Relaxed structures from a DFT study of Ti(C2H5)(CH3)Cl2 adsorbed on Al-terminated Al3Ti(110)

They can include metastable forms and reference structures, such as a clean host or a free molecule. Learned potentials proposed many of the starting structures, and made any amorphous part.

A slab (Al66C3Cl2H8Ti19), relaxed in rev-vdW-DF2 with the first 48 atoms held:
98
Lattice="10.842 0 0 -2.7105 12.9145 0 0 0 25" pbc="T T F"
Al 1.355 2.152 6
Al 4.066 2.152 6
Al 6.776 2.152 6
Al 9.487 2.152 6
Al -1.355 6.457 6
Al 1.355 6.457 6
Al 4.066 6.457 6
Al 6.776 6.457 6
Al -1.355 10.762 6
Al 1.355 10.762 6
Al 4.066 10.762 6
Al 6.776 10.762 6
Al 0 0 7.355
Ti 2.711 0 7.355
Al 5.421 0 7.355
Ti 8.132 0 7.355
Ti 0 4.305 7.355
Al 2.71 4.305 7.355
Ti 5.421 4.305 7.355
Al 8.132 4.305 7.355
Al 0 8.61 7.355
Ti 2.711 8.61 7.355
Al 5.421 8.61 7.355
Ti 8.131 8.61 7.355
Al 1.355 2.152 8.71
Al 4.066 2.152 8.71
Al 6.776 2.152 8.71
Al 9.487 2.152 8.71
Al -1.355 6.457 8.71
Al 1.355 6.457 8.71
Al 4.066 6.457 8.71
Al 6.776 6.457 8.71
Al -1.355 10.762 8.71
Al 1.355 10.762 8.71
Al 4.066 10.762 8.71
Al 6.776 10.762 8.71
Ti 0 0 10.066
Al 2.711 0 10.066
Ti 5.421 0 10.066
Al 8.132 0 10.066
Al 0 4.305 10.066
Ti 2.71 4.305 10.066
Al 5.421 4.305 10.066
Ti 8.132 4.305 10.066
Ti 0 8.61 10.066
Al 2.711 8.61 10.066
Ti 5.421 8.61 10.066
Al 8.131 8.61 10.066
Al 1.35 2.148 11.416
Al 4.069 2.148 11.421
Al 6.78 2.157 11.367
Al 9.482 2.157 11.363
Al 4.064 6.448 11.41
Al -1.352 6.464 11.412
Al 1.356 6.454 11.415
Al 6.775 6.458 11.411
Al -1.359 10.765 11.404
Al 1.36 10.767 11.403
Al 4.069 10.759 11.37
Al 6.772 10.759 11.374
Ti 2.708 0.003 12.805
Ti 8.13 0.002 12.763
Ti -0.004 4.283 12.782
Ti 5.426 4.279 12.782
Ti 2.714 8.626 12.785
Ti 8.127 8.635 12.789
Al 5.43 -0.001 12.905
Al 8.132 4.347 12.937
Al 8.117 12.909 12.901
Al 2.712 4.241 13.023
Al 5.42 8.576 12.952
Al 0 8.653 13.036
Al 6.808 2.169 13.985
Al 9.451 2.172 13.98
Al 4.096 10.75 14.002
Al 6.743 10.754 14.006
Al 4.059 6.449 14.061
Al -1.349 6.461 14.069
Al 1.354 6.45 14.066
Al 6.775 6.457 14.071
Al -1.389 10.786 14.14
Al 1.389 10.785 14.135
Al 1.315 2.117 14.175
Al 4.106 2.115 14.192
Ti 2.707 0.165 15.514
C 1.132 1.719 16.277
C 4.253 1.811 16.323
H 0.109 1.332 16.398
H 5.293 1.444 16.391
H 4.861 3.914 16.352
Cl -1.624 11.455 16.401
Cl 1.658 11.481 16.384
H 1.118 2.802 16.489
H 3.156 3.677 16.753
C 4.16 3.244 16.875
H 3.73 1.155 17.064
H 1.707 1.293 17.131
H 4.412 3.272 17.947

A slab (Al66C3Cl2H8Ti19), relaxed in rev-vdW-DF2 with the first 48 atoms held:
98
Lattice="10.842 0 0 -2.7105 12.9145 0 0 0 25" pbc="T T F"
Al 1.355 2.152 6
Al 4.066 2.152 6
Al 6.776 2.152 6
Al 9.487 2.152 6
Al -1.355 6.457 6
Al 1.355 6.457 6
Al 4.066 6.457 6
Al 6.776 6.457 6
Al -1.355 10.762 6
Al 1.355 10.762 6
Al 4.066 10.762 6
Al 6.776 10.762 6
Al 0 0 7.355
Ti 2.711 0 7.355
Al 5.421 0 7.355
Ti 8.132 0 7.355
Ti 0 4.305 7.355
Al 2.71 4.305 7.355
Ti 5.421 4.305 7.355
Al 8.132 4.305 7.355
Al 0 8.61 7.355
Ti 2.711 8.61 7.355
Al 5.421 8.61 7.355
Ti 8.131 8.61 7.355
Al 1.355 2.152 8.71
Al 4.066 2.152 8.71
Al 6.776 2.152 8.71
Al 9.487 2.152 8.71
Al -1.355 6.457 8.71
Al 1.355 6.457 8.71
Al 4.066 6.457 8.71
Al 6.776 6.457 8.71
Al -1.355 10.762 8.71
Al 1.355 10.762 8.71
Al 4.066 10.762 8.71
Al 6.776 10.762 8.71
Ti 0 0 10.066
Al 2.711 0 10.066
Ti 5.421 0 10.066
Al 8.132 0 10.066
Al 0 4.305 10.066
Ti 2.71 4.305 10.066
Al 5.421 4.305 10.066
Ti 8.132 4.305 10.066
Ti 0 8.61 10.066
Al 2.711 8.61 10.066
Ti 5.421 8.61 10.066
Al 8.131 8.61 10.066
Al 6.774 2.145 11.412
Al 1.358 2.162 11.412
Al 4.066 2.155 11.415
Al 9.489 2.152 11.411
Al 1.351 6.461 11.413
Al 4.07 6.459 11.426
Al 6.78 6.452 11.351
Al 9.484 6.454 11.362
Al -1.36 10.766 11.372
Al 1.351 10.758 11.403
Al 4.07 10.758 11.405
Al 6.779 10.765 11.374
Ti -0.002 4.332 12.783
Ti 5.427 4.322 12.776
Ti 2.712 8.603 12.809
Ti 8.132 8.607 12.758
Ti -0.002 12.898 12.787
Ti 5.426 12.889 12.789
Al 8.131 4.257 12.942
Al -0.011 8.613 12.899
Al 5.431 8.606 12.921
Al 0.002 0.032 12.952
Al 2.713 4.367 13.015
Al 2.712 12.87 13.037
Al 6.812 6.439 13.96
Al 9.451 6.438 13.975
Al -1.384 10.771 14.004
Al 6.809 10.77 14.004
Al 6.771 2.146 14.069
Al 1.362 2.163 14.066
Al 4.069 2.16 14.065
Al 9.49 2.15 14.073
Al 1.324 10.741 14.136
Al 4.104 10.734 14.138
Al 1.317 6.495 14.172
Al 4.117 6.47 14.213
Ti 2.715 8.448 15.511
C 1.128 6.871 16.269
C 4.181 6.701 16.355
H 0.076 7.181 16.361
Cl 4.38 9.997 16.4
Cl 1.09 10.065 16.397
H 1.199 5.797 16.518
H 6.214 5.905 16.503
H 6.14 7.693 16.526
H 3.762 5.699 16.572
C 5.631 6.774 16.855
H 1.639 7.376 17.118
H 3.607 7.355 17.055
H 5.677 6.754 17.958

A slab (Al66C3Cl2H8Ti19), relaxed in rev-vdW-DF2 with the first 48 atoms held:
98
Lattice="10.842 0 0 -2.7105 12.9145 0 0 0 25" pbc="T T F"
Al 1.355 2.152 6
Al 4.066 2.152 6
Al 6.776 2.152 6
Al 9.487 2.152 6
Al -1.355 6.457 6
Al 1.355 6.457 6
Al 4.066 6.457 6
Al 6.776 6.457 6
Al -1.355 10.762 6
Al 1.355 10.762 6
Al 4.066 10.762 6
Al 6.776 10.762 6
Al 0 0 7.355
Ti 2.711 0 7.355
Al 5.421 0 7.355
Ti 8.132 0 7.355
Ti 0 4.305 7.355
Al 2.71 4.305 7.355
Ti 5.421 4.305 7.355
Al 8.132 4.305 7.355
Al 0 8.61 7.355
Ti 2.711 8.61 7.355
Al 5.421 8.61 7.355
Ti 8.131 8.61 7.355
Al 1.355 2.152 8.71
Al 4.066 2.152 8.71
Al 6.776 2.152 8.71
Al 9.487 2.152 8.71
Al -1.355 6.457 8.71
Al 1.355 6.457 8.71
Al 4.066 6.457 8.71
Al 6.776 6.457 8.71
Al -1.355 10.762 8.71
Al 1.355 10.762 8.71
Al 4.066 10.762 8.71
Al 6.776 10.762 8.71
Ti 0 0 10.066
Al 2.711 0 10.066
Ti 5.421 0 10.066
Al 8.132 0 10.066
Al 0 4.305 10.066
Ti 2.71 4.305 10.066
Al 5.421 4.305 10.066
Ti 8.132 4.305 10.066
Ti 0 8.61 10.066
Al 2.711 8.61 10.066
Ti 5.421 8.61 10.066
Al 8.131 8.61 10.066
Al 4.067 2.147 11.352
Al 6.771 2.149 11.37
Al 1.355 2.155 11.436
Al 9.479 2.155 11.391
Al 1.356 6.452 11.427
Al 4.067 6.462 11.367
Al 6.769 6.462 11.372
Al 9.479 6.456 11.393
Al -1.351 10.761 11.415
Al 1.355 10.754 11.414
Al 4.068 10.759 11.411
Al 6.782 10.772 11.411
Ti 2.715 0.019 12.787
Ti 8.127 0.023 12.779
Ti -0.012 4.304 12.81
Ti 5.42 4.304 12.758
Ti 2.713 8.578 12.793
Ti 8.126 8.595 12.777
Al 2.721 4.298 12.901
Al 8.114 4.306 12.915
Al 5.421 8.644 12.945
Al 0.007 0.058 13.029
Al 0.004 8.554 13.027
Al 2.709 12.871 12.95
Al 4.095 2.133 13.962
Al 6.737 2.142 13.997
Al 4.096 6.472 13.985
Al 6.739 6.468 14.002
Al 9.44 2.154 14.114
Al 9.437 6.464 14.119
Al -1.357 10.765 14.065
Al 1.348 10.751 14.069
Al 4.066 10.758 14.072
Al 6.781 10.767 14.065
Al 1.396 2.212 14.233
Al 1.385 6.381 14.196
Ti 0.06 4.306 15.509
C 1.608 5.857 16.283
C 1.535 2.578 16.362
Cl 9.25 2.68 16.396
H 3.503 3.588 16.432
H 2.66 5.548 16.374
Cl 9.342 5.998 16.418
H 1.16 1.56 16.584
H 3.574 1.819 16.561
H 1.544 6.928 16.55
C 2.986 2.708 16.844
H 0.904 3.173 17.067
H 1.061 5.377 17.129
H 3.041 2.779 17.944
